Relaxed structures: I4/mcm W2B(001) on P63/mmc MoSe2(0001)

3 cells of W2B(001) on 10 of MoSe2(0001), with [010] along [1-100]; the film is strained by +3.5% and −0.5% in the plane and −1.0% along its normal. The learned potential PET-MAD placed the film on the substrate, for up to three pairs of terminations. DFT then relaxed up to 6 Å on each side of the interface, with the rest of the substrate held and the rest of the film rigid, and the same atoms of each slab alone.

The strained slab of I4/mcm W2B(001) alone (30 B and 60 W atoms), relaxed in r2SCAN+rVV10:
90
Lattice="0 5.733 0 -16.5498 0 0 0 0 23.04" pbc="T T F"
W -15.78 1.579 6.529
W -10.263 1.579 6.529
W -4.747 1.58 6.529
W -13.198 2.494 6.527
W -7.683 2.495 6.527
W -2.167 2.496 6.527
W -11.088 4.269 6.527
W -5.572 4.269 6.527
W -0.056 4.27 6.527
W -14.025 5.184 6.528
W -8.509 5.184 6.528
W -2.992 5.184 6.528
B -12.145 0.515 7.335
B -6.628 0.516 7.335
B -1.111 0.516 7.335
B -14.902 3.382 7.788
B -9.386 3.382 7.79
B -3.869 3.382 7.79
W -13.922 1.473 8.79
W -8.405 1.473 8.79
W -2.888 1.473 8.79
W -11.238 2.351 8.797
W -5.721 2.351 8.797
W -0.204 2.351 8.797
W -13.051 4.413 8.796
W -7.534 4.413 8.796
W -2.017 4.413 8.796
W -15.883 5.29 8.79
W -10.367 5.29 8.79
W -4.85 5.29 8.79
B -14.903 3.382 9.899
B -9.386 3.382 9.898
B -3.869 3.382 9.898
B -12.144 0.515 10.092
B -6.627 0.515 10.092
B -1.111 0.515 10.092
W -15.811 1.509 11.159
W -10.294 1.509 11.159
W -4.777 1.509 11.159
W -13.084 2.417 11.159
W -7.567 2.417 11.159
W -2.051 2.417 11.158
W -11.204 4.348 11.159
W -5.688 4.347 11.159
W -0.171 4.348 11.159
W -13.994 5.255 11.158
W -8.477 5.255 11.158
W -2.961 5.255 11.158
B -12.144 0.515 12.293
B -6.627 0.515 12.293
B -1.111 0.515 12.293
B -14.902 3.382 12.294
B -9.385 3.382 12.294
B -3.869 3.382 12.294
W -13.966 1.501 13.511
W -8.45 1.501 13.511
W -2.933 1.501 13.511
W -11.208 2.398 13.509
W -5.692 2.398 13.509
W -0.175 2.398 13.509
W -13.08 4.37 13.511
W -7.564 4.37 13.511
W -2.047 4.37 13.511
W -15.838 5.263 13.511
W -10.322 5.263 13.511
W -4.805 5.263 13.511
B -12.144 0.515 14.624
B -6.627 0.515 14.624
B -1.111 0.515 14.624
B -14.901 3.379 14.626
B -9.384 3.379 14.626
B -3.868 3.379 14.626
W -15.845 1.511 15.837
W -10.329 1.511 15.837
W -4.812 1.511 15.837
W -13.089 2.387 15.839
W -7.573 2.387 15.839
W -2.056 2.387 15.839
W -11.197 4.376 15.836
W -5.68 4.376 15.836
W -0.164 4.376 15.836
W -13.953 5.251 15.839
W -8.437 5.251 15.839
W -2.92 5.251 15.839
B -12.143 0.515 16.521
B -6.626 0.515 16.521
B -1.109 0.515 16.521
B -14.903 3.379 16.524
B -9.386 3.379 16.524
B -3.869 3.379 16.524

The interface (30 B, 40 Mo, 80 Se and 60 W atoms), relaxed in r2SCAN+rVV10:
210
Lattice="0 5.733 0 -16.5498 0 0 0 0 50.4" pbc="T T F"
Se -14.89 0.955 7.385
Se -11.58 0.955 7.385
Se -8.27 0.955 7.385
Se -4.96 0.955 7.385
Se -1.65 0.955 7.385
Se -16.545 3.822 7.385
Se -13.235 3.822 7.385
Se -9.925 3.822 7.385
Se -6.615 3.822 7.385
Se -3.305 3.822 7.385
Mo -16.547 1.91 9.039
Mo -13.237 1.91 9.039
Mo -9.927 1.91 9.039
Mo -6.617 1.91 9.039
Mo -3.307 1.91 9.039
Mo -14.892 4.777 9.039
Mo -11.582 4.777 9.039
Mo -8.272 4.777 9.039
Mo -4.962 4.777 9.039
Mo -1.652 4.777 9.039
Se -14.892 0.954 10.688
Se -11.582 0.954 10.688
Se -8.273 0.954 10.688
Se -4.963 0.954 10.688
Se -1.653 0.954 10.688
Se -16.547 3.821 10.688
Se -13.237 3.821 10.688
Se -9.928 3.821 10.688
Se -6.617 3.821 10.688
Se -3.308 3.821 10.688
Se -13.24 1.911 13.973
Se -9.93 1.911 13.973
Se -6.62 1.911 13.973
Se -3.31 1.911 13.973
Se 0 1.911 13.973
Se -14.895 4.777 13.973
Se -11.585 4.777 13.973
Se -8.275 4.777 13.973
Se -4.965 4.777 13.973
Se -1.655 4.777 13.973
Mo -14.895 0.956 15.632
Mo -11.585 0.956 15.632
Mo -8.275 0.956 15.632
Mo -4.965 0.956 15.632
Mo -1.655 0.956 15.632
Mo -13.24 3.822 15.632
Mo -9.93 3.822 15.632
Mo -6.62 3.822 15.632
Mo -3.31 3.822 15.632
Mo 0 3.822 15.632
Se -13.24 1.911 17.291
Se -9.93 1.911 17.291
Se -6.62 1.911 17.291
Se -3.31 1.911 17.291
Se 0 1.911 17.291
Se -14.895 4.777 17.291
Se -11.585 4.777 17.291
Se -8.275 4.777 17.291
Se -4.965 4.777 17.291
Se -1.655 4.777 17.291
Se -14.895 0.956 20.536
Se -11.585 0.956 20.536
Se -8.275 0.956 20.536
Se -4.965 0.956 20.536
Se -1.655 0.956 20.536
Se -13.24 3.822 20.536
Se -9.93 3.822 20.536
Se -6.62 3.822 20.536
Se -3.31 3.822 20.536
Se 0 3.822 20.536
Mo -13.24 1.911 22.195
Mo -9.93 1.911 22.195
Mo -6.62 1.911 22.195
Mo -3.31 1.911 22.195
Mo 0 1.911 22.195
Mo -14.895 4.777 22.195
Mo -11.585 4.777 22.195
Mo -8.275 4.777 22.195
Mo -4.965 4.777 22.195
Mo -1.655 4.777 22.195
Se -14.895 0.956 23.854
Se -11.585 0.956 23.854
Se -8.275 0.956 23.854
Se -4.965 0.956 23.854
Se -1.655 0.956 23.854
Se -13.24 3.822 23.854
Se -9.93 3.822 23.854
Se -6.62 3.822 23.854
Se -3.31 3.822 23.854
Se 0 3.822 23.854
Se -16.499 1.877 27.046
Se -6.61 1.916 27.046
Se -3.303 1.872 26.971
Se -4.933 4.763 27.011
Se -1.629 4.764 26.963
Se -13.206 1.86 27.143
Se -14.84 4.782 27.083
Se -8.297 4.796 27.112
Se -9.925 1.961 27.226
Se -11.547 4.789 27.212
Mo -1.679 0.93 28.64
Mo -3.244 3.765 28.627
Mo -0.018 3.826 28.645
Mo -4.915 0.949 28.677
Mo -6.574 3.847 28.681
Mo -14.892 0.941 28.782
Mo -8.189 0.959 28.759
Mo -13.258 3.759 28.761
Mo -11.596 0.965 28.86
Mo -9.867 3.892 28.889
Se -6.533 1.988 30.349
Se -0.127 1.96 30.323
Se -4.841 4.7 30.295
Se -1.659 4.767 30.333
Se -3.286 1.867 30.356
Se -14.949 4.685 30.387
Se -13.273 1.919 30.547
Se -9.773 1.931 30.478
Se -11.709 4.759 30.51
Se -8.076 4.838 30.507
B -16.297 0.434 32.385
B -10.85 0.488 32.449
B -5.37 0.475 32.376
W -3.5 1.417 32.988
W -9.086 1.5 33.012
W -6.311 2.307 32.968
W -0.668 2.299 33.024
W -15.32 4.339 32.968
W -4.454 4.358 33.014
W -12.611 5.186 33.031
W -1.608 5.206 32.966
W -11.897 2.32 33.087
W -7.223 5.252 33.072
W -14.479 1.408 33.151
W -9.865 4.362 33.158
B -2.566 3.328 34.004
B -16.374 0.416 34.204
B -5.332 0.494 34.203
B -8.067 3.305 34.174
B -13.615 3.364 34.24
B -10.845 0.496 34.273
W -7.146 1.452 35.337
W -1.657 1.468 35.33
W -4.364 2.36 35.316
W -6.244 4.318 35.335
W -0.772 4.308 35.321
W -14.545 5.224 35.348
W -3.482 5.196 35.321
W -12.681 1.468 35.391
W -15.457 2.346 35.358
W -9.899 2.354 35.364
W -11.773 4.325 35.358
W -8.996 5.209 35.384
B -5.316 0.469 36.539
B -13.611 3.34 36.544
B -16.372 0.461 36.557
B -10.841 0.465 36.569
B -8.074 3.33 36.558
B -2.568 3.333 36.567
W -14.525 1.442 37.706
W -9.008 1.442 37.706
W -3.492 1.442 37.706
W -11.773 2.353 37.704
W -6.256 2.353 37.704
W -0.74 2.353 37.704
W -15.429 4.315 37.704
W -9.912 4.315 37.704
W -4.395 4.315 37.704
W -12.677 5.226 37.702
W -7.16 5.226 37.702
W -1.644 5.226 37.702
B -16.358 0.465 38.835
B -10.842 0.465 38.835
B -5.325 0.465 38.835
B -13.599 3.332 38.844
B -8.083 3.332 38.844
B -2.566 3.332 38.844
W -12.661 1.461 40.069
W -7.145 1.461 40.069
W -1.628 1.461 40.069
W -15.418 2.347 40.072
W -9.901 2.347 40.072
W -4.385 2.347 40.072
W -11.783 4.322 40.075
W -6.266 4.322 40.075
W -0.75 4.322 40.075
W -14.539 5.205 40.067
W -9.023 5.205 40.067
W -3.506 5.205 40.067
B -16.36 0.468 41.214
B -10.844 0.468 41.214
B -5.327 0.468 41.214
B -13.599 3.33 41.265
B -8.082 3.33 41.265
B -2.565 3.33 41.265
W -14.562 1.448 42.355
W -9.045 1.448 42.355
W -3.529 1.448 42.355
W -11.81 2.297 42.375
W -6.294 2.297 42.375
W -0.777 2.297 42.375
W -15.391 4.369 42.367
W -9.875 4.369 42.367
W -4.358 4.369 42.367
W -12.634 5.215 42.36
W -7.117 5.215 42.36
W -1.601 5.215 42.36
B -16.36 0.465 43.112
B -10.844 0.465 43.112
B -5.327 0.465 43.112

The strained slab of I4/mcm W2B(001) alone (30 B and 60 W atoms), relaxed in r2SCAN+rVV10:
90
Lattice="0 5.733 0 -16.5498 0 0 0 0 24" pbc="T T F"
B -16.334 0.452 6.59
B -10.817 0.452 6.59
B -5.301 0.452 6.59
W -11.791 2.291 7.34
W -6.275 2.291 7.34
W -0.758 2.291 7.34
W -15.359 4.346 7.34
W -9.843 4.346 7.34
W -4.326 4.346 7.34
W -14.518 1.417 7.362
W -9.002 1.417 7.362
W -3.485 1.417 7.362
W -12.633 5.22 7.362
W -7.116 5.22 7.362
W -1.6 5.22 7.362
B -16.334 0.452 8.483
B -10.817 0.452 8.483
B -5.301 0.452 8.483
B -13.575 3.318 8.451
B -8.059 3.318 8.451
B -2.542 3.318 8.451
W -12.637 1.448 9.644
W -7.12 1.448 9.644
W -1.604 1.448 9.644
W -15.398 2.316 9.64
W -9.881 2.316 9.64
W -4.365 2.316 9.64
W -11.752 4.32 9.639
W -6.236 4.32 9.639
W -0.719 4.32 9.639
W -14.514 5.188 9.643
W -8.997 5.188 9.643
W -3.48 5.188 9.643
B -13.576 3.318 10.839
B -8.059 3.318 10.839
B -2.542 3.318 10.839
B -16.333 0.452 10.875
B -10.816 0.452 10.875
B -5.3 0.452 10.875
W -14.5 1.426 12.002
W -8.983 1.426 12.002
W -3.466 1.426 12.002
W -11.748 2.338 12
W -6.231 2.338 12
W -0.714 2.338 12
W -15.403 4.299 12
W -9.886 4.299 12
W -4.37 4.299 12
W -12.652 5.21 11.998
W -7.135 5.21 11.998
W -1.618 5.21 11.998
B -16.333 0.45 13.131
B -10.816 0.45 13.131
B -5.3 0.45 13.131
B -13.574 3.317 13.14
B -8.057 3.317 13.14
B -2.541 3.317 13.14
W -12.636 1.446 14.365
W -7.119 1.446 14.365
W -1.603 1.446 14.365
W -15.392 2.331 14.368
W -9.876 2.331 14.368
W -4.359 2.331 14.368
W -11.757 4.306 14.371
W -6.241 4.306 14.371
W -0.724 4.306 14.371
W -14.514 5.189 14.363
W -8.997 5.189 14.363
W -3.481 5.189 14.363
B -16.335 0.453 15.511
B -10.818 0.453 15.511
B -5.302 0.453 15.511
B -13.573 3.315 15.561
B -8.056 3.315 15.561
B -2.54 3.315 15.561
W -14.537 1.432 16.651
W -9.02 1.432 16.651
W -3.503 1.432 16.651
W -11.785 2.282 16.671
W -6.268 2.282 16.671
W -0.752 2.282 16.671
W -15.366 4.353 16.663
W -9.849 4.353 16.663
W -4.333 4.353 16.663
W -12.608 5.2 16.656
W -7.092 5.2 16.656
W -1.575 5.2 16.656
B -16.335 0.45 17.408
B -10.818 0.45 17.408
B -5.301 0.45 17.408

The interface (30 B, 40 Mo, 80 Se and 60 W atoms), relaxed in r2SCAN+rVV10:
210
Lattice="0 5.733 0 -16.5498 0 0 0 0 50.4" pbc="T T F"
Se -14.89 0.955 7.617
Se -11.58 0.955 7.617
Se -8.27 0.955 7.617
Se -4.96 0.955 7.617
Se -1.65 0.955 7.617
Se -16.545 3.822 7.617
Se -13.235 3.822 7.617
Se -9.925 3.822 7.617
Se -6.615 3.822 7.617
Se -3.305 3.822 7.617
Mo -16.547 1.91 9.272
Mo -13.237 1.91 9.272
Mo -9.927 1.91 9.272
Mo -6.617 1.91 9.272
Mo -3.307 1.91 9.272
Mo -14.892 4.777 9.272
Mo -11.582 4.777 9.272
Mo -8.272 4.777 9.272
Mo -4.962 4.777 9.272
Mo -1.652 4.777 9.272
Se -14.892 0.954 10.921
Se -11.582 0.954 10.921
Se -8.273 0.954 10.921
Se -4.963 0.954 10.921
Se -1.653 0.954 10.921
Se -16.547 3.821 10.921
Se -13.237 3.821 10.921
Se -9.928 3.821 10.921
Se -6.617 3.821 10.921
Se -3.308 3.821 10.921
Se -13.24 1.911 14.206
Se -9.93 1.911 14.206
Se -6.62 1.911 14.206
Se -3.31 1.911 14.206
Se 0 1.911 14.206
Se -14.895 4.777 14.206
Se -11.585 4.777 14.206
Se -8.275 4.777 14.206
Se -4.965 4.777 14.206
Se -1.655 4.777 14.206
Mo -14.895 0.956 15.865
Mo -11.585 0.956 15.865
Mo -8.275 0.956 15.865
Mo -4.965 0.956 15.865
Mo -1.655 0.956 15.865
Mo -13.24 3.822 15.865
Mo -9.93 3.822 15.865
Mo -6.62 3.822 15.865
Mo -3.31 3.822 15.865
Mo 0 3.822 15.865
Se -13.24 1.911 17.524
Se -9.93 1.911 17.524
Se -6.62 1.911 17.524
Se -3.31 1.911 17.524
Se 0 1.911 17.524
Se -14.895 4.777 17.524
Se -11.585 4.777 17.524
Se -8.275 4.777 17.524
Se -4.965 4.777 17.524
Se -1.655 4.777 17.524
Se -14.895 0.956 20.769
Se -11.585 0.956 20.769
Se -8.275 0.956 20.769
Se -4.965 0.956 20.769
Se -1.655 0.956 20.769
Se -13.24 3.822 20.769
Se -9.93 3.822 20.769
Se -6.62 3.822 20.769
Se -3.31 3.822 20.769
Se 0 3.822 20.769
Mo -13.24 1.911 22.428
Mo -9.93 1.911 22.428
Mo -6.62 1.911 22.428
Mo -3.31 1.911 22.428
Mo 0 1.911 22.428
Mo -14.895 4.777 22.428
Mo -11.585 4.777 22.428
Mo -8.275 4.777 22.428
Mo -4.965 4.777 22.428
Mo -1.655 4.777 22.428
Se -14.895 0.956 24.087
Se -11.585 0.956 24.087
Se -8.275 0.956 24.087
Se -4.965 0.956 24.087
Se -1.655 0.956 24.087
Se -13.24 3.822 24.087
Se -9.93 3.822 24.087
Se -6.62 3.822 24.087
Se -3.31 3.822 24.087
Se 0 3.822 24.087
Se -16.529 1.875 27.195
Se -13.257 1.885 27.187
Se -9.938 1.887 27.18
Se -6.623 1.875 27.178
Se -3.299 1.887 27.174
Se -14.907 4.745 27.197
Se -8.285 4.74 27.182
Se -1.632 4.747 27.18
Se -11.595 4.755 27.182
Se -4.96 4.754 27.172
Mo -11.598 0.94 28.827
Mo -8.287 0.919 28.83
Mo -4.957 0.929 28.828
Mo -1.64 0.927 28.828
Mo -13.252 3.798 28.835
Mo -9.946 3.792 28.84
Mo -6.614 3.787 28.824
Mo -3.295 3.805 28.818
Mo -14.889 0.912 28.862
Mo -16.547 3.777 28.857
Se -16.539 1.84 30.513
Se -13.235 1.91 30.504
Se -9.949 1.869 30.49
Se -6.628 1.872 30.478
Se -3.288 1.906 30.472
Se -14.904 4.706 30.52
Se -8.273 4.73 30.481
Se -4.947 4.745 30.476
Se -11.613 4.779 30.485
Se -1.651 4.768 30.494
B -14.215 0.467 33.156
B -8.688 0.462 33.195
B -3.212 0.475 33.177
B -11.438 3.34 33.161
B -5.952 3.331 33.194
B -0.446 3.331 33.154
W -16.045 1.452 33.813
W -10.497 1.467 33.829
W -13.267 2.339 33.793
W -15.164 4.325 33.793
W -12.393 5.218 33.84
W -1.389 5.205 33.806
W -5.005 1.457 33.899
W -7.745 2.333 33.879
W -2.255 2.347 33.861
W -9.641 4.325 33.888
W -4.154 4.339 33.854
W -6.897 5.207 33.892
B -14.223 0.471 35.024
B -11.473 3.327 35.025
B -0.422 3.343 35.008
B -8.71 0.473 35.094
B -3.179 0.462 35.071
B -5.944 3.338 35.074
W -12.408 1.469 36.167
W -6.881 1.465 36.204
W -1.351 1.471 36.177
W -15.165 2.338 36.161
W -9.664 2.339 36.186
W -4.122 2.341 36.199
W -13.283 4.335 36.168
W -7.764 4.33 36.204
W -2.227 4.334 36.175
W -16.04 5.203 36.161
W -10.542 5.203 36.192
W -5.002 5.205 36.198
B -14.224 0.47 37.348
B -8.711 0.47 37.35
B -3.177 0.468 37.351
B -11.47 3.335 37.424
B -5.943 3.336 37.427
B -0.424 3.337 37.422
W -16.049 1.45 38.53
W -10.532 1.45 38.53
W -5.015 1.45 38.53
W -13.297 2.361 38.528
W -7.78 2.361 38.528
W -2.264 2.361 38.528
W -15.145 4.31 38.532
W -9.628 4.31 38.532
W -4.112 4.31 38.532
W -12.393 5.222 38.53
W -6.876 5.222 38.53
W -1.36 5.222 38.53
B -11.462 3.334 39.605
B -5.945 3.334 39.605
B -0.429 3.334 39.605
B -14.22 0.468 39.773
B -8.703 0.468 39.773
B -3.187 0.468 39.773
W -12.371 1.497 40.892
W -6.855 1.497 40.892
W -1.338 1.497 40.892
W -15.191 2.372 40.9
W -9.674 2.372 40.9
W -4.157 2.372 40.9
W -13.251 4.298 40.903
W -7.734 4.298 40.903
W -2.217 4.298 40.903
W -16.07 5.177 40.89
W -10.553 5.177 40.89
W -5.037 5.177 40.89
B -14.223 0.468 41.906
B -8.706 0.468 41.906
B -3.189 0.468 41.906
B -11.465 3.335 42.344
B -5.949 3.335 42.344
B -0.432 3.335 42.344
W -15.927 1.363 43.161
W -10.411 1.363 43.161
W -4.894 1.363 43.161
W -13.327 2.235 43.161
W -7.81 2.235 43.161
W -2.293 2.235 43.161
W -15.108 4.423 43.152
W -9.591 4.423 43.152
W -4.074 4.423 43.152
W -12.528 5.311 43.171
W -7.011 5.311 43.171
W -1.495 5.311 43.171

The strained slab of I4/mcm W2B(001) alone (30 B and 60 W atoms), relaxed in r2SCAN+rVV10:
90
Lattice="0 5.733 0 -16.5498 0 0 0 0 23.04" pbc="T T F"
B -14.225 0.436 6.494
B -8.709 0.436 6.494
B -3.192 0.436 6.494
B -11.467 3.303 6.49
B -5.95 3.303 6.49
B -0.434 3.303 6.49
W -16.036 1.425 7.204
W -10.519 1.425 7.204
W -5.003 1.425 7.204
W -13.276 2.31 7.203
W -7.76 2.31 7.203
W -2.243 2.31 7.203
W -15.174 4.297 7.203
W -9.658 4.297 7.203
W -4.141 4.297 7.203
W -12.414 5.181 7.204
W -6.898 5.181 7.204
W -1.381 5.181 7.204
B -14.225 0.436 8.414
B -8.709 0.436 8.414
B -3.192 0.436 8.414
B -11.467 3.303 8.386
B -5.95 3.303 8.386
B -0.434 3.303 8.386
W -12.405 1.438 9.536
W -6.889 1.438 9.536
W -1.372 1.438 9.536
W -15.176 2.302 9.537
W -9.659 2.302 9.537
W -4.143 2.302 9.537
W -13.275 4.303 9.537
W -7.758 4.303 9.537
W -2.241 4.303 9.537
W -16.045 5.168 9.537
W -10.528 5.168 9.537
W -5.011 5.168 9.537
B -14.225 0.436 10.71
B -8.709 0.436 10.71
B -3.192 0.436 10.71
B -11.466 3.303 10.785
B -5.95 3.303 10.785
B -0.433 3.303 10.785
W -16.053 1.417 11.886
W -10.536 1.417 11.886
W -5.02 1.417 11.886
W -13.301 2.328 11.884
W -7.785 2.328 11.884
W -2.268 2.328 11.884
W -15.15 4.277 11.888
W -9.633 4.277 11.888
W -4.116 4.277 11.888
W -12.398 5.189 11.886
W -6.881 5.189 11.886
W -1.364 5.189 11.886
B -11.466 3.301 12.96
B -5.95 3.301 12.96
B -0.433 3.301 12.96
B -14.224 0.435 13.128
B -8.708 0.435 13.128
B -3.191 0.435 13.128
W -12.376 1.464 14.247
W -6.859 1.464 14.247
W -1.343 1.464 14.247
W -16.075 5.144 14.245
W -10.558 5.144 14.245
W -5.041 5.144 14.245
W -15.195 2.339 14.256
W -9.679 2.339 14.256
W -4.162 2.339 14.256
W -13.255 4.265 14.259
W -7.739 4.265 14.259
W -2.222 4.265 14.259
B -14.227 0.435 15.262
B -8.71 0.435 15.262
B -3.194 0.435 15.262
B -11.47 3.301 15.7
B -5.953 3.301 15.7
B -0.436 3.301 15.7
W -15.932 1.33 16.516
W -10.415 1.33 16.516
W -4.899 1.33 16.516
W -13.331 2.202 16.517
W -7.814 2.202 16.517
W -2.298 2.202 16.517
W -15.112 4.39 16.508
W -9.595 4.39 16.508
W -4.079 4.39 16.508
W -12.532 5.278 16.527
W -7.016 5.278 16.527
W -1.499 5.278 16.527
